Relaxed crystal structures

LuOs2B3 (Cmcm), relaxed in r2SCAN:
{"group": "Cmcm", "cell": {"a": 3.052, "b": 15.79, "c": 5.52}, "sites": [["Lu", "4c", 0, 0.3735, 0.25], ["Os", "4a", 0, 0, 0], ["Os", "4c", 0, 0.1606, 0.25], ["B", "4c", 0, 0.5507, 0.25], ["B", "8f", 0, 0.7546, 0.0935]]}

Lu3Ir8B6 (Fmmm), relaxed in r2SCAN:
{"group": "Fmmm", "cell": {"a": 5.47, "b": 9.557, "c": 17.297}, "sites": [["Lu", "4a", 0, 0, 0], ["Lu", "8i", 0, 0, 0.1777], ["Ir", "8i", 0, 0, 0.4146], ["Ir", "16j", 0.25, 0.25, 0.0862], ["Ir", "8f", 0.25, 0.25, 0.25], ["B", "8h", 0, 0.3284, 0], ["B", "16m", 0, 0.3525, 0.1758]]}

Lu3Os8B6 (Fmmm), relaxed in r2SCAN:
{"group": "Fmmm", "cell": {"a": 5.463, "b": 9.34, "c": 17.618}, "sites": [["Lu", "4a", 0, 0, 0], ["Lu", "8i", 0, 0, 0.1778], ["Os", "8i", 0, 0, 0.4227], ["Os", "16j", 0.25, 0.25, 0.0919], ["Os", "8f", 0.25, 0.25, 0.25], ["B", "8h", 0, 0.311, 0], ["B", "16m", 0, 0.3569, 0.1765]]}

LuW2B4 (Immm), relaxed in r2SCAN:
{"group": "Immm", "cell": {"a": 3.324, "b": 13.944, "c": 3.138}, "sites": [["Lu", "2c", 0.5, 0.5, 0], ["W", "4g", 0, 0.1887, 0], ["B", "4g", 0, 0.3611, 0], ["B", "4h", 0, 0.4295, 0.5]]}

LuW5B4 (Pmmm), relaxed in r2SCAN:
{"group": "Pmmm", "cell": {"a": 3.247, "b": 11.776, "c": 3.148}, "sites": [["Lu", "1c", 0, 0, 0.5], ["W", "2m", 0, 0.2277, 0], ["W", "2p", 0.5, 0.3695, 0.5], ["W", "1e", 0, 0.5, 0], ["B", "2o", 0.5, 0.085, 0], ["B", "2p", 0.5, 0.1638, 0.5]]}

LuW4B4 (Immm), relaxed in r2SCAN:
{"group": "Immm", "cell": {"a": 3.273, "b": 20.302, "c": 3.147}, "sites": [["Lu", "2c", 0.5, 0.5, 0], ["W", "4g", 0, 0.1314, 0], ["W", "4g", 0, 0.2864, 0], ["B", "4g", 0, 0.4051, 0], ["B", "4h", 0, 0.4512, 0.5]]}

LuW5B4 (Pmmn), no spin, relaxed in r2SCAN:
{"group": "Pmmn", "origin": 2, "cell": {"a": 3.256, "b": 3.148, "c": 23.503}, "sites": [["Lu", "2b", 0.25, 0.75, 0.2164], ["W", "2a", 0.25, 0.25, 0.9685], ["W", "2a", 0.25, 0.25, 0.1026], ["W", "2a", 0.25, 0.25, 0.3303], ["W", "2a", 0.25, 0.25, 0.5986], ["W", "2a", 0.25, 0.25, 0.4662], ["B", "2a", 0.25, 0.25, 0.8657], ["B", "2a", 0.25, 0.25, 0.7015], ["B", "2b", 0.25, 0.75, 0.826], ["B", "2b", 0.25, 0.75, 0.7411]]}

LuW5B4 (Pmmm), no spin, relaxed in r2SCAN:
{"group": "Pmmm", "cell": {"a": 3.247, "b": 3.148, "c": 23.561}, "sites": [["Lu", "2r", 0, 0.5, 0.1835], ["W", "1f", 0.5, 0.5, 0], ["W", "2q", 0, 0, 0.0694], ["W", "2q", 0, 0, 0.2973], ["W", "2t", 0.5, 0.5, 0.3681], ["W", "2q", 0, 0, 0.4331], ["W", "1h", 0.5, 0.5, 0.5], ["B", "2t", 0.5, 0.5, 0.1018], ["B", "2t", 0.5, 0.5, 0.2653], ["B", "2s", 0.5, 0, 0.1412], ["B", "2s", 0.5, 0, 0.2258]]}

LuW5B4 (Pmmm), relaxed in r2SCAN:
{"group": "Pmmm", "cell": {"a": 3.247, "b": 3.148, "c": 23.561}, "sites": [["Lu", "2r", 0, 0.5, 0.1835], ["W", "1f", 0.5, 0.5, 0], ["W", "2q", 0, 0, 0.0694], ["W", "2q", 0, 0, 0.2973], ["W", "2t", 0.5, 0.5, 0.3681], ["W", "2q", 0, 0, 0.4331], ["W", "1h", 0.5, 0.5, 0.5], ["B", "2t", 0.5, 0.5, 0.1018], ["B", "2t", 0.5, 0.5, 0.2653], ["B", "2s", 0.5, 0, 0.1412], ["B", "2s", 0.5, 0, 0.2258]]}
